Relaxed structures from a DFT study of atomic Cl adsorbed on Co/Si-terminated CoSi(100) precovered with 10.2 O per nm²

They can include metastable forms and reference structures, such as a clean host or a free molecule. Learned potentials proposed many of the starting structures, and made any amorphous part.

A slab (ClCo48O12Si48, net moment 3.5 μB), relaxed in rev-vdW-DF2 with the first 48 atoms held:
109
Lattice="12.4992 0 0 -3.1248 9.3744 0 0 0 25" pbc="T T F"
Co 0 2.219 6
Co 6.25 2.219 6
Co 3.125 5.344 6
Co 9.374 5.344 6
Co 0 8.469 6
Co 6.25 8.469 6
Si 0.983 0 6.055
Si 7.232 0 6.055
Si 4.107 3.125 6.055
Si 10.357 3.125 6.055
Si 0.983 6.25 6.055
Si 7.232 6.25 6.055
Si 4.687 0.58 6.874
Si 10.937 0.58 6.874
Co 2.468 1.562 6.929
Co 8.718 1.562 6.929
Si 1.562 3.704 6.874
Si 7.812 3.704 6.874
Co -0.657 4.687 6.929
Co 5.593 4.687 6.929
Si -1.562 6.829 6.874
Si 4.687 6.829 6.874
Co 2.468 7.812 6.929
Co 8.718 7.812 6.929
Co 4.687 2.468 8.21
Co 10.937 2.468 8.21
Co 1.562 5.593 8.21
Co 7.812 5.593 8.21
Co -1.562 8.718 8.21
Co 4.687 8.718 8.21
Si 0.58 1.562 8.264
Si 6.829 1.562 8.264
Si 3.704 4.687 8.264
Si 9.954 4.687 8.264
Si 0.58 7.812 8.264
Si 6.829 7.812 8.264
Co 5.344 0 9.139
Co 11.594 0 9.139
Si 3.125 0.983 9.084
Si 9.374 0.983 9.084
Co 2.219 3.125 9.139
Co 8.469 3.125 9.139
Si 0 4.107 9.084
Si 6.25 4.107 9.084
Co -0.906 6.25 9.139
Co 5.344 6.25 9.139
Si 3.125 7.232 9.084
Si 9.374 7.232 9.084
Co 0.015 2.241 10.396
Co 6.282 2.234 10.405
Co 3.162 5.32 10.358
Co 9.384 5.372 10.425
Co -0.054 8.476 10.374
Si 0.965 0.015 10.522
Si 7.187 0.021 10.541
Si 1.005 6.219 10.495
Si 7.212 6.292 10.465
Co 6.215 8.528 10.476
Si 4.119 3.07 10.555
Si 10.348 3.205 10.566
Si 7.8 3.773 11.213
Si 10.961 0.626 11.264
Co 2.526 1.51 11.319
Si 1.549 3.666 11.293
Si -1.532 6.831 11.279
Si 4.61 6.782 11.283
Co 2.451 7.77 11.298
Si 4.59 0.463 11.406
Co 8.717 1.614 11.394
Co -0.61 4.723 11.372
Co 5.618 4.659 11.361
Co 8.694 7.808 11.354
Co 11.114 2.46 12.591
Co 1.858 5.47 12.559
Co 7.649 5.804 12.629
Co 0.324 7.155 12.582
Co 4.959 2.429 12.695
Co 4.517 8.547 12.661
Co -1.66 8.637 12.656
Si 6.811 7.929 12.751
Si 0.766 1.759 12.877
Co 9.288 3.95 12.891
Si 3.902 4.657 12.917
Si 7.077 1.475 12.968
Co 2.473 3.043 13.345
Co 11.867 0.164 13.39
Co 5.296 6.451 13.438
Si 9.436 6.734 13.437
Co 5.323 0.184 13.488
Si 9.512 1.379 13.611
Si 6.25 4.1 13.557
Si -0.885 4.545 13.628
O 6.904 9.15 14.024
O 7.763 4.387 14.113
O 10.354 5.548 14.173
O 3.963 7.553 14.189
O 9.737 8.167 14.226
Si 0.064 8.63 14.249
Si 2.409 6.896 14.264
O 8.042 1.545 14.395
O 4.998 4.814 14.445
O 4.711 1.671 14.485
Si 1.623 4.487 14.673
O 1.596 8.24 14.927
O 0.008 4.403 15.029
Si 3.147 1.906 15.098
O 2.614 0.336 15.343
O 2.304 5.755 15.507
Cl 3.291 2.701 16.998

A slab (Co48O12Si48, net moment 0.8 μB), relaxed in rev-vdW-DF2 with the first 48 atoms held:
108
Lattice="12.4992 0 0 -3.1248 9.3744 0 0 0 25" pbc="T T F"
Co 0 2.219 6
Co 6.25 2.219 6
Co 3.125 5.344 6
Co 9.374 5.344 6
Co 0 8.469 6
Co 6.25 8.469 6
Si 0.983 0 6.055
Si 7.232 0 6.055
Si 4.107 3.125 6.055
Si 10.357 3.125 6.055
Si 0.983 6.25 6.055
Si 7.232 6.25 6.055
Si 4.687 0.58 6.874
Si 10.937 0.58 6.874
Co 2.468 1.562 6.929
Co 8.718 1.562 6.929
Si 1.562 3.704 6.874
Si 7.812 3.704 6.874
Co -0.657 4.687 6.929
Co 5.593 4.687 6.929
Si -1.562 6.829 6.874
Si 4.687 6.829 6.874
Co 2.468 7.812 6.929
Co 8.718 7.812 6.929
Co 4.687 2.468 8.21
Co 10.937 2.468 8.21
Co 1.562 5.593 8.21
Co 7.812 5.593 8.21
Co -1.562 8.718 8.21
Co 4.687 8.718 8.21
Si 0.58 1.562 8.264
Si 6.829 1.562 8.264
Si 3.704 4.687 8.264
Si 9.954 4.687 8.264
Si 0.58 7.812 8.264
Si 6.829 7.812 8.264
Co 5.344 0 9.139
Co 11.594 0 9.139
Si 3.125 0.983 9.084
Si 9.374 0.983 9.084
Co 2.219 3.125 9.139
Co 8.469 3.125 9.139
Si 0 4.107 9.084
Si 6.25 4.107 9.084
Co -0.906 6.25 9.139
Co 5.344 6.25 9.139
Si 3.125 7.232 9.084
Si 9.374 7.232 9.084
Co 0.011 2.245 10.396
Co 6.282 2.233 10.405
Co 3.162 5.32 10.356
Co 9.383 5.373 10.423
Co -0.051 8.47 10.379
Si 0.969 0.017 10.524
Si 7.19 0.015 10.54
Si 1.006 6.221 10.501
Si 7.212 6.294 10.463
Co 6.218 8.528 10.474
Si 4.121 3.071 10.558
Si 10.347 3.208 10.558
Si 7.804 3.772 11.211
Si 10.959 0.63 11.263
Co 2.535 1.506 11.322
Si 1.555 3.68 11.281
Si -1.541 6.841 11.273
Si 4.606 6.77 11.29
Co 2.452 7.765 11.314
Co 8.695 7.811 11.348
Si 4.599 0.464 11.392
Co 8.712 1.612 11.391
Co -0.611 4.729 11.369
Co 5.622 4.658 11.367
Co 11.098 2.471 12.583
Co 1.895 5.477 12.576
Co 7.653 5.809 12.624
Co 0.291 7.097 12.6
Co 4.978 2.423 12.705
Co 4.541 8.539 12.653
Co -1.658 8.644 12.661
Si 0.733 1.771 12.82
Si 6.821 7.937 12.752
Co 9.296 3.97 12.884
Si 7.068 1.451 12.967
Si 3.928 4.638 12.952
Co 2.425 3.088 13.328
Co 11.863 0.177 13.386
Co 5.319 6.441 13.436
Si 9.427 6.76 13.436
Co 5.314 0.129 13.466
Si 9.503 1.385 13.606
Si 6.273 4.101 13.553
Si -0.896 4.594 13.621
O 6.904 9.16 14.028
O 7.782 4.385 14.113
O 10.328 5.566 14.18
O 4.011 7.548 14.217
O 9.732 8.189 14.233
Si 2.47 6.877 14.287
Si 0.091 8.498 14.291
O 8.034 1.549 14.39
O 5.026 4.803 14.461
O 4.913 1.659 14.601
Si 3.264 1.745 14.677
Si 1.591 4.533 14.668
O -0.018 4.437 15.036
O 1.642 8.204 14.951
O 2.7 0.327 15.332
O 2.328 5.739 15.541
